Relaxed crystal structures

NiV2F12 (R-3), relaxed in r2SCAN+U+rVV10:
{"group": "R-3", "cell": {"a": 4.81, "c": 26.483}, "sites": [["Ni", "3a", 0, 0, 0], ["V", "6c", 0, 0, 0.2452], ["F", "18f", 0.3561, 0.0438, 0.0437], ["F", "18f", 0.9757, 0.6336, 0.1217]]}

NiV2F12 (R-3), relaxed in optB86b-vdW:
{"group": "R-3", "cell": {"a": 4.882, "c": 26.825}, "sites": [["Ni", "3a", 0, 0, 0], ["V", "6c", 0, 0, 0.2466], ["F", "18f", 0.354, 0.048, 0.0425], ["F", "18f", 0.9757, 0.6283, 0.1202]]}

GeV2F12 (R-3), relaxed in r2SCAN+U+rVV10:
{"group": "R-3", "cell": {"a": 4.843, "c": 26.328}, "sites": [["Ge", "3a", 0, 0, 0], ["V", "6c", 0, 0, 0.2415], ["F", "18f", 0.323, 0.0375, 0.0389], ["F", "18f", 0.9925, 0.642, 0.1207]]}

CuV2F12 (P-1), relaxed in r2SCAN+U+rVV10:
{"group": "P-1", "cell": {"a": 4.721, "b": 4.838, "c": 9.419, "alpha": 106.87, "beta": 90.92, "gamma": 118.44}, "sites": [["Cu", "1a", 0, 0, 0], ["V", "2i", 0.7467, 0.5073, 0.2658], ["F", "2i", 0.3762, 0.1096, 0.1316], ["F", "2i", 0.9899, 0.3799, 0.1285], ["F", "2i", 0.6993, 0.6954, 0.1354], ["F", "2i", 0.0973, 0.8656, 0.3678], ["F", "2i", 0.4844, 0.5832, 0.3714], ["F", "2i", 0.779, 0.2574, 0.3561]]}

V2OF8 (C2/c), relaxed in r2SCAN+U+rVV10:
{"group": "C2/c", "cell": {"a": 8.149, "b": 4.811, "c": 13.175, "beta": 90.87}, "sites": [["V", "8f", 0.1547, 0.0116, 0.3417], ["O", "4e", 0, 0.0988, 0.25], ["F", "8f", 0.3129, 0.1848, 0.2519], ["F", "8f", 0.3233, 0.8584, 0.4016], ["F", "8f", 0.0191, 0.8307, 0.414], ["F", "8f", 0.1567, 0.3112, 0.4099]]}

NiV2F12 (P21), relaxed in r2SCAN+U+rVV10:
{"group": "P2_1", "cell": {"a": 4.809, "b": 17.769, "c": 4.805, "beta": 120.03}, "sites": [["Ni", "2a", 0.1761, 0.25, -0.0001], ["V", "2a", 0.8419, 0.3814, 0.3329], ["V", "2a", 0.5096, 0.1186, 0.6667], ["F", "2a", 0.5321, 0.315, 0.0422], ["F", "2a", 0.1319, 0.3155, 0.3119], ["F", "2a", 0.8631, 0.3149, 0.6437], ["F", "2a", 0.1483, 0.4318, 0.6342], ["F", "2a", 0.5384, 0.4304, 0.3412], ["F", "2a", 0.8316, 0.4321, 0.0247], ["F", "2a", 0.8203, 0.1848, 0.9568], ["F", "2a", 0.2197, 0.1849, 0.6872], ["F", "2a", 0.489, 0.1849, 0.3562], ["F", "2a", 0.1996, 0.0688, 0.3654], ["F", "2a", 0.8096, 0.0684, 0.6584], ["F", "2a", 0.5172, 0.0686, 0.9757]]}

LiVF6 (P-31c), relaxed in r2SCAN+U+rVV10:
{"group": "P-31c", "cell": {"a": 5.035, "c": 8.972}, "sites": [["V", "2c", "1/3", "2/3", 0.25], ["Li", "2d", "2/3", "1/3", 0.25], ["F", "12i", 0.614, 0.6457, 0.3626]]}

MgV2F12 (P21), relaxed in r2SCAN+U+rVV10:
{"group": "P2_1", "cell": {"a": 4.84, "b": 17.779, "c": 4.837, "beta": 120.03}, "sites": [["Mg", "2a", 0.1757, 0.25, -0.0005], ["V", "2a", 0.8414, 0.3813, 0.3325], ["V", "2a", 0.5091, 0.1186, 0.6662], ["F", "2a", 0.5299, 0.3151, 0.0496], ["F", "2a", 0.1235, 0.3157, 0.3013], ["F", "2a", 0.8725, 0.3149, 0.6448], ["F", "2a", 0.1482, 0.4317, 0.6293], ["F", "2a", 0.5429, 0.4304, 0.3464], ["F", "2a", 0.826, 0.4324, 0.0246], ["F", "2a", 0.8218, 0.1846, 0.9483], ["F", "2a", 0.2274, 0.1848, 0.6968], ["F", "2a", 0.4787, 0.1848, 0.3539], ["F", "2a", 0.1985, 0.0689, 0.3699], ["F", "2a", 0.8039, 0.0683, 0.6523], ["F", "2a", 0.5222, 0.0685, 0.9753]]}

PdV2F12 (P21), relaxed in r2SCAN+U+rVV10:
{"group": "P2_1", "cell": {"a": 4.865, "b": 18.15, "c": 4.856, "beta": 120.06}, "sites": [["Pd", "2a", 0.1774, 0.25, 0.0005], ["V", "2a", 0.8423, 0.3848, 0.3323], ["V", "2a", 0.5112, 0.1153, 0.6678], ["F", "2a", 0.5499, 0.319, 0.0328], ["F", "2a", 0.1418, 0.3199, 0.3381], ["F", "2a", 0.8385, 0.3191, 0.6269], ["F", "2a", 0.1406, 0.4338, 0.6372], ["F", "2a", 0.5339, 0.4318, 0.3288], ["F", "2a", 0.8419, 0.4336, 0.0302], ["F", "2a", 0.805, 0.1806, 0.9671], ["F", "2a", 0.2122, 0.1809, 0.6617], ["F", "2a", 0.5166, 0.1807, 0.3741], ["F", "2a", 0.2087, 0.0671, 0.3623], ["F", "2a", 0.8153, 0.0667, 0.6711], ["F", "2a", 0.5071, 0.0672, 0.9701]]}

PdV2F12 (R-3), relaxed in r2SCAN+U+rVV10:
{"group": "R-3", "cell": {"a": 4.862, "c": 27.096}, "sites": [["Pd", "3a", 0, 0, 0], ["V", "6c", 0, 0, 0.2431], ["F", "18f", 0.373, 0.0347, 0.0464], ["F", "18f", 0.9692, 0.6377, 0.1226]]}

PdV2F12 (P-1), relaxed in r2SCAN+U+rVV10:
{"group": "P-1", "cell": {"a": 5.294, "b": 5.331, "c": 8.763, "alpha": 69.73, "beta": 84.43, "gamma": 54.16}, "sites": [["Pd", "1a", 0, 0, 0], ["V", "2i", 0.7687, 0.4792, 0.2703], ["F", "2i", 0.7806, 0.4258, 0.0682], ["F", "2i", 0.3364, 0.7267, 0.2164], ["F", "2i", 0.7127, 0.8727, 0.1419], ["F", "2i", 0.7109, 0.5817, 0.4419], ["F", "2i", 0.1681, 0.2842, 0.2881], ["F", "2i", 0.7921, 0.1227, 0.3628]]}
